Relaxed point defects in LiNb3O8 (P21/c)

Each is one defect in a periodic cell, named by the atoms that it adds and removes. Nearby atoms may have rearranged, and its site needn't be the most stable one. Unless it was free, the lattice is the bulk crystal's, which may come from another functional.

One interstitial Na atom (Li8NaNb24O64, charge -1), loosely relaxed in r2SCAN:
97
Lattice="7.4916 -5.0249 0.0025 7.4916 5.0249 0.0025 2.9267 0 14.6363" pbc="T T T"
O 2.495 -0.529 0.609
O 9.94 -0.516 0.575
O 6.248 -2.132 0.666
O 6.167 2.874 0.706
Na 9.091 -3.442 0.955
Nb 12.87 1.26 1.046
Nb 5.239 1.224 1.066
Li 8.926 1.231 1.098
O 7.101 0.393 1.445
O 14.552 0.299 1.463
O 11.099 2.039 1.459
O 3.627 2.183 1.487
Li 1.192 -0.145 1.846
O 4.774 -0.421 2.236
O 12.258 -0.374 2.293
O 8.569 -1.942 2.383
O 8.542 3.1 2.363
Nb 3.147 -1.443 2.521
Nb 6.875 -1.205 2.455
Nb 10.528 -1.198 2.482
Nb 6.71 3.611 2.506
O 5.836 -2.87 3.147
O 2.258 0.363 3.177
O 9.626 0.431 3.214
O 5.787 2.035 3.198
O 10.614 -2.122 4.162
O 6.848 -0.365 4.212
O 14.302 -0.371 4.188
O 10.667 2.874 4.253
Nb 9.698 -3.76 4.845
Nb 9.626 1.254 4.928
Nb 13.272 1.266 4.918
O 7.966 -2.881 5.043
O 4.134 0.451 5.109
O 11.618 0.47 5.062
Nb 5.802 1.235 5.059
O 7.922 2.157 5.055
O 5.612 -2.126 5.897
O 9.131 -0.365 5.895
O 5.589 2.912 5.903
O 9.121 4.667 5.862
Li 3.747 -1.27 6.142
Li 11.242 -1.244 6.117
Nb 7.44 -1.281 6.239
Nb 7.435 3.834 6.242
O 14.009 0.425 6.648
O 10.254 -2.967 6.712
O 6.536 0.375 6.698
O 10.245 2.062 6.741
O 7.689 -2.019 7.912
O 7.683 3.033 7.897
O 3.916 -0.368 7.965
O 11.386 -0.352 7.954
Nb 10.501 -3.761 8.377
Nb 10.482 1.268 8.41
Li 6.716 1.298 8.533
Li 14.177 1.304 8.51
O 8.803 -4.621 8.731
O 12.333 -2.848 8.692
O 8.781 0.407 8.742
O 12.325 2.175 8.732
O 9.977 -2.115 9.564
Nb 12.148 -1.212 9.639
O 6.319 -0.42 9.58
O 13.808 -0.407 9.551
O 9.971 2.916 9.593
Nb 4.658 -1.216 9.671
Nb 8.29 -1.205 9.78
Nb 8.274 3.823 9.769
O 7.282 -2.816 10.443
O 3.595 0.427 10.397
O 11.073 0.434 10.416
O 7.295 2.2 10.446
O 12.089 -2.061 11.389
O 8.356 -0.293 11.434
O 15.822 -0.298 11.429
O 12.062 2.976 11.472
Nb 11.01 -3.691 12.136
Nb 7.364 1.334 12.148
Nb 14.897 1.365 12.146
Nb 10.989 1.346 12.155
O 9.336 -2.892 12.282
O 5.679 0.428 12.335
O 13.179 0.47 12.291
O 9.323 2.13 12.337
O 14.333 -2.072 13.146
O 10.818 -0.262 13.144
O 6.848 -2.061 13.155
O 3.342 -0.255 13.188
Li 9.011 -1.178 13.429
Nb 5.141 -1.226 13.523
Nb 12.672 -1.116 13.45
Li 8.981 3.822 13.459
O 11.69 -2.725 13.735
O 11.725 2.177 13.915
O 7.929 0.514 14.002
O 15.458 0.524 14.003

One interstitial Na atom (Li8NaNb24O64, atomic moments summing to 0.9 μB), loosely relaxed in r2SCAN:
97
Lattice="7.4916 -5.0249 0.0025 7.4916 5.0249 0.0025 2.9267 0 14.6363" pbc="T T T"
O 2.535 -0.52 0.584
O 9.938 -0.505 0.584
O 6.255 -2.132 0.668
O 6.157 2.875 0.709
Na 9.056 -3.424 1
Nb 12.858 1.268 1.041
Nb 5.231 1.223 1.056
Li 8.906 1.26 1.119
O 7.086 0.401 1.434
O 11.097 2.05 1.447
O 14.542 0.301 1.462
O 3.609 2.21 1.476
Li 1.195 -0.201 1.737
O 4.77 -0.398 2.248
O 12.246 -0.36 2.305
O 8.536 3.088 2.338
O 8.567 -1.905 2.406
Nb 3.147 -1.44 2.537
Nb 6.864 -1.195 2.452
Nb 10.546 -1.216 2.517
Nb 6.716 3.619 2.507
O 2.183 0.37 3.14
O 5.834 -2.865 3.152
O 9.589 0.443 3.179
O 5.789 2.038 3.206
O 10.633 -2.151 4.152
O 6.845 -0.362 4.216
O 14.304 -0.374 4.195
O 10.653 2.858 4.257
Nb 9.649 -3.814 4.835
Nb 9.604 1.218 4.902
Nb 13.262 1.254 4.904
O 7.971 -2.88 5.038
Nb 5.772 1.219 5.027
O 4.109 0.433 5.094
O 11.605 0.462 5.052
O 7.939 2.153 5.059
O 5.617 -2.142 5.903
O 9.136 -0.38 5.886
O 5.595 2.892 5.911
O 9.113 4.655 5.858
Li 3.734 -1.287 6.142
Li 11.237 -1.261 6.124
Nb 7.419 -1.28 6.256
Nb 7.406 3.816 6.252
O 14.003 0.418 6.645
O 10.242 -2.974 6.702
O 6.537 0.373 6.69
O 10.229 2.058 6.733
O 7.694 -2.018 7.919
O 7.685 3.029 7.908
O 3.911 -0.359 7.969
O 11.384 -0.344 7.962
Nb 10.524 -3.739 8.359
Nb 10.5 1.281 8.391
Li 6.716 1.313 8.527
Li 14.177 1.314 8.508
O 8.801 -4.608 8.737
O 12.321 -2.832 8.695
O 8.781 0.415 8.745
O 12.315 2.186 8.731
O 9.965 -2.107 9.567
O 6.326 -0.422 9.583
O 13.816 -0.409 9.566
O 9.963 2.918 9.592
Nb 4.658 -1.202 9.684
Nb 12.147 -1.195 9.666
Nb 8.306 -1.165 9.787
Nb 8.298 3.868 9.758
O 7.304 -2.814 10.448
O 3.593 0.425 10.404
O 11.073 0.435 10.425
O 7.308 2.202 10.45
O 12.096 -2.066 11.394
O 15.843 -0.313 11.45
O 8.37 -0.298 11.458
O 12.073 2.97 11.466
Nb 11.02 -3.697 12.148
Nb 7.365 1.361 12.134
Nb 14.902 1.364 12.134
Nb 10.998 1.348 12.168
O 9.347 -2.906 12.291
O 5.696 0.426 12.32
O 13.192 0.461 12.298
O 9.332 2.123 12.336
O 6.873 -2.078 13.153
O 14.352 -2.083 13.167
O 3.365 -0.26 13.198
O 10.838 -0.266 13.155
Li 9.023 -1.178 13.427
Nb 5.169 -1.226 13.518
Nb 12.682 -1.115 13.478
Li 8.989 3.827 13.46
O 11.716 -2.732 13.746
O 11.74 2.186 13.914
O 7.943 0.511 13.998
O 15.467 0.52 14.002

One interstitial Na atom (Li16NaNb48O128, charge +1), loosely relaxed in r2SCAN:
193
Lattice="7.4916 -10.0498 0.0025 7.4916 10.0498 0.0025 2.9267 0 14.6363" pbc="T T T"
Li 7.774 3.821 0.213
O 9.875 4.481 0.525
O 9.956 -5.533 0.596
O 10.055 -0.618 0.581
O 2.449 -0.51 0.596
O 6.176 -7.192 0.683
O 6.163 -2.172 0.683
O 6.186 2.842 0.695
O 6.172 7.856 0.697
Nb 5.26 -3.797 1.05
Nb 5.245 1.225 1.056
Na 8.951 1.194 1.144
Nb 12.775 1.224 1.069
Nb 5.288 6.222 1.067
Li 8.941 -3.815 1.186
Li 1.445 1.202 1.184
Li 8.96 6.253 1.202
O 7.063 -4.694 1.426
O 3.538 -2.932 1.438
O 14.567 0.317 1.442
O 3.535 2.104 1.448
O 7.058 5.26 1.417
O 11.064 -2.978 1.496
O 6.988 0.288 1.453
O 11.067 2.126 1.45
O 8.558 -7.092 2.282
O 4.701 -5.429 2.26
O 8.572 -2.05 2.284
O 4.691 -0.417 2.277
O 12.225 -0.422 2.292
O 8.492 3.073 2.282
O 4.729 4.587 2.31
O 8.555 7.972 2.279
Nb 6.88 -6.318 2.41
Nb 6.872 -1.33 2.438
Nb 14.375 -1.306 2.428
Nb 10.514 3.707 2.446
Nb 10.515 -6.372 2.478
Nb 3.039 -1.35 2.469
Nb 10.567 -1.38 2.491
Nb 6.774 3.711 2.596
O 9.573 5.4 3.146
O 9.562 -4.694 3.165
O 5.817 -2.941 3.15
O 13.337 -2.948 3.173
O 2.067 0.329 3.167
O 9.6 0.305 3.191
O 5.794 2.067 3.172
O 13.33 2.094 3.15
O 10.575 2.86 4.124
O 6.835 -5.438 4.169
O 3.106 -2.174 4.166
O 10.628 -2.198 4.188
O 6.84 -0.416 4.183
O 14.339 -0.421 4.19
O 3.108 2.847 4.164
O 6.847 4.66 4.245
Nb 2.138 1.18 4.842
Nb 9.619 6.214 4.842
Nb 9.632 -3.861 4.856
Nb 5.779 -3.816 4.92
Nb 9.631 1.183 4.851
Nb 13.285 1.224 4.91
O 7.958 -7.94 5.042
O 7.961 -2.918 5.038
Nb 5.788 1.19 4.97
O 7.954 2.128 5.034
O 11.593 5.473 5.044
Nb 5.766 6.301 4.967
O 11.608 -4.582 5.066
O 4.11 0.439 5.062
O 11.608 0.464 5.053
O 7.943 7.148 5.063
O 9.128 -5.435 5.875
O 5.611 -2.178 5.887
O 13.077 -2.135 5.929
O 1.644 -0.397 5.886
O 9.126 -0.398 5.878
O 5.613 2.851 5.896
O 13.097 2.855 5.885
O 9.12 4.628 5.869
Li 11.233 -6.329 6.146
Li 3.742 -1.307 6.136
Li 11.208 -1.284 6.144
Li 11.228 3.727 6.113
Nb 7.423 -1.293 6.245
Nb 7.407 -6.306 6.254
Nb 14.916 -1.251 6.26
Nb 7.41 3.763 6.278
O 6.521 -4.666 6.637
O 14.023 0.376 6.644
O 10.231 -8.039 6.724
O 10.225 -3.012 6.729
O 6.523 0.35 6.656
O 10.236 2.021 6.713
O 6.513 5.394 6.668
O 10.225 7.043 6.717
O 7.678 -7.063 7.916
O 7.687 -2.039 7.91
O 7.679 2.978 7.926
O 7.672 8.008 7.919
O 11.392 -5.407 8.004
O 3.895 -0.388 7.994
O 11.391 -0.38 8.001
O 11.388 4.64 7.969
Nb 10.505 -3.771 8.388
Nb 3.013 1.248 8.381
Nb 10.513 1.263 8.378
Nb 10.506 6.275 8.371
Li 6.683 -3.745 8.492
Li 6.674 1.273 8.509
Li 14.172 1.276 8.509
Li 6.669 6.299 8.515
O 4.809 -2.877 8.732
O 4.812 2.147 8.741
O 12.31 2.156 8.727
O 8.788 -4.646 8.765
O 12.304 -2.868 8.756
O 8.787 0.391 8.756
O 16.269 0.37 8.773
O 8.783 5.396 8.76
O 9.952 -7.162 9.591
O 6.314 -5.493 9.57
O 9.953 -2.128 9.594
O 6.309 -0.472 9.589
O 13.794 -0.47 9.611
O 9.96 2.891 9.594
O 6.301 4.546 9.595
O 9.948 7.905 9.586
Nb 12.12 -6.276 9.725
Nb 4.634 -1.248 9.719
Nb 12.115 -1.235 9.726
Nb 12.13 3.797 9.689
Nb 8.287 -6.221 9.786
Nb 8.291 -1.18 9.772
Nb 15.772 -1.224 9.755
Nb 8.284 3.821 9.775
O 11.062 5.411 10.437
O 11.066 -4.638 10.468
O 7.316 -2.862 10.45
O 14.783 -2.883 10.462
O 3.579 0.381 10.451
O 11.076 0.41 10.464
O 7.299 2.143 10.465
O 14.807 2.146 10.485
O 8.339 -5.377 11.469
O 4.57 -2.12 11.475
O 12.06 -2.117 11.493
O 8.353 -0.366 11.475
O 15.857 -0.397 11.477
O 4.584 2.896 11.485
O 12.13 2.935 11.458
O 8.329 4.655 11.474
Nb 7.415 -3.659 12.139
Nb 14.909 1.223 12.118
Nb 7.357 1.286 12.137
Nb 7.359 6.332 12.145
Nb 11.029 -3.773 12.224
Nb 3.542 1.254 12.214
Nb 11.025 1.311 12.22
Nb 11.004 6.284 12.204
O 9.363 -8.029 12.342
O 5.686 0.366 12.346
O 9.332 2.041 12.336
O 13.199 5.443 12.285
O 13.173 -4.646 12.357
O 9.349 -2.978 12.372
O 13.198 0.395 12.367
O 9.328 7.051 12.351
O 10.829 -5.395 13.205
O 6.863 -2.123 13.18
O 14.363 -2.141 13.169
O 3.335 -0.373 13.2
O 10.857 -0.292 13.243
O 6.862 2.88 13.173
O 14.464 2.856 13.195
O 10.849 4.675 13.179
Li 8.71 3.775 13.268
Li 8.982 -6.277 13.447
Nb 12.85 3.806 13.411
Nb 12.642 -1.28 13.538
Li 16.464 -1.268 13.471
Li 8.99 -1.219 13.466
Nb 12.631 -6.299 13.567
Nb 5.125 -1.272 13.568
O 11.738 -2.902 13.948
O 11.728 2.287 13.866
O 11.74 7.139 13.94
O 11.749 -7.932 13.953
O 7.909 -4.575 14.028
O 7.941 0.474 14.024
O 15.465 0.46 14.039
O 7.938 5.483 14.03
